Relaxed crystal structures

MnRhAs (P4/nmm), relaxed in PBE:
{"group": "P4/nmm", "origin": 2, "cell": {"a": 3.876, "c": 6.101}, "sites": [["Mn", "2c", 0.25, 0.25, 0.3301], ["Rh", "2a", 0.75, 0.25, 0], ["As", "2c", 0.25, 0.25, 0.7311]]}
